Relaxed surfaces of InAl2P3 (Cmc21)

Miller indices refer to the conventional cell with roughly a = 11.9 Å, b = 6.9 Å, c = 6.5 Å. A slab's termination, or an adsorbate's site, needn't be the most stable one. Unless it was free, the lattice is the bulk crystal's, which may come from another functional.

A (110) slab (8 Al, 4 In and 12 P atoms), relaxed in r2SCAN:
24
Lattice="6.5059 0 0 0 6.8599 0 0 0 24.2467" pbc="T T F"
P 0.894 1.374 7.033
P 3.917 5.663 7.081
In 6.307 6.076 7.625
Al 3.042 0.851 7.657
Al 0.09 2.29 9.049
P 4.189 2.361 9.027
Al 3.319 4.584 9.088
P 0.928 4.501 9.279
P 0.757 1.075 10.997
In 3.32 1.135 11.132
P 4.182 5.576 11.094
Al 0.065 5.669 11.172
In 0.067 2.298 13.114
Al 3.318 4.624 13.075
P 4.01 2.357 13.25
P 0.929 4.716 13.153
P 4.181 5.791 14.968
P 0.937 1.072 15.22
Al 3.343 1.142 15.198
Al 0.066 5.708 15.158
Al 6.295 2.582 16.59
In 3.054 4.217 16.622
P 4.147 2.059 17.213
P 0.664 4.63 17.166

A (100) slab (8 Al, 4 In and 12 P atoms), relaxed in r2SCAN with the first 8 atoms held:
24
Lattice="6.5059 0 0 0 6.8626 0 0 0 24.2084" pbc="T T F"
P 0.882 2.355 11.012
P 4.135 4.507 11.012
Al 3.263 2.304 11.098
Al 0.011 4.558 11.098
In 0.004 1.184 13.11
P 3.957 1.273 13.11
P 0.704 5.59 13.11
In 3.257 5.678 13.11
P 0.609 2.029 6.993
P 3.862 4.833 6.993
In 2.96 2.576 7.577
In 6.213 4.286 7.577
Al 0.028 1.156 9.111
Al 3.281 5.707 9.111
P 4.135 1.068 9.258
P 0.882 5.795 9.258
Al 3.288 2.27 15.18
P 0.888 2.368 15.22
P 4.141 4.495 15.22
Al 0.035 4.593 15.18
Al 6.305 0.792 16.552
Al 3.052 6.071 16.552
P 4.101 1.171 17.095
P 0.849 5.692 17.095

A (010) slab (12 Al, 6 In and 18 P atoms), relaxed in r2SCAN:
36
Lattice="6.5059 0 0 0 11.8802 0 0 0 22.4821" pbc="T T F"
P 4.099 2.112 6.979
P 4.099 9.769 6.979
P 3.871 5.94 7.144
Al 6.214 2 7.748
Al 6.214 9.88 7.748
In 6.232 5.94 7.757
In 3.396 0 8.213
P 0.792 0 8.254
Al 3.393 3.933 8.295
Al 3.393 7.947 8.295
P 0.963 3.843 8.458
P 0.963 8.037 8.458
P 4.201 3.843 10.564
P 4.201 8.037 10.564
Al 0.084 3.93 10.702
Al 0.084 7.95 10.702
In 0.073 0 10.77
P 4.016 0 10.751
P 0.763 5.94 11.731
In 3.326 5.94 11.712
Al 3.337 2.01 11.78
Al 3.337 9.87 11.78
P 0.948 2.097 11.918
P 0.948 9.783 11.918
P 4.216 2.097 14.025
P 4.216 9.783 14.025
Al 0.14 2.007 14.187
P 4.045 5.94 14.228
Al 0.14 9.873 14.187
In 0.143 5.94 14.269
In 2.979 0 14.725
Al 2.961 3.94 14.734
Al 2.961 7.94 14.734
P 0.618 0 15.338
P 0.846 3.829 15.503
P 0.846 8.052 15.503

A (310) slab (12 Al, 6 In and 18 P atoms), relaxed in r2SCAN:
36
Lattice="6.5059 0 0 0 11.8849 0 0 0 22.4792" pbc="T T F"
P 0.608 7.803 6.943
P 0.845 0.119 6.978
P 0.854 3.966 7.19
Al 2.962 0.079 7.747
In 2.933 7.871 7.682
Al 3.018 3.929 7.816
Al 0.157 1.979 8.245
P 4.221 1.979 8.25
Al 0.138 5.921 8.295
In 0.121 9.934 8.27
P 4.216 5.83 8.462
P 4.038 10.016 8.456
P 0.774 1.864 10.564
P 0.947 6.07 10.56
In 3.334 1.945 10.724
Al 3.335 5.979 10.701
Al 3.325 9.899 10.747
P 0.936 9.901 10.755
Al 0.072 7.93 11.732
P 4.189 7.928 11.724
In 0.081 3.999 11.755
Al 0.082 11.85 11.778
P 4.027 4.08 11.915
P 4.2 11.759 11.919
P 0.963 0.114 14.018
P 0.785 7.813 14.023
Al 3.391 0.023 14.185
P 0.968 3.965 14.229
Al 3.41 3.965 14.234
In 3.374 7.895 14.209
Al 6.271 2.015 14.663
Al 6.215 5.865 14.733
In 6.186 9.958 14.798
P 4.107 1.978 15.289
P 4.098 5.825 15.501
P 3.861 10.026 15.536
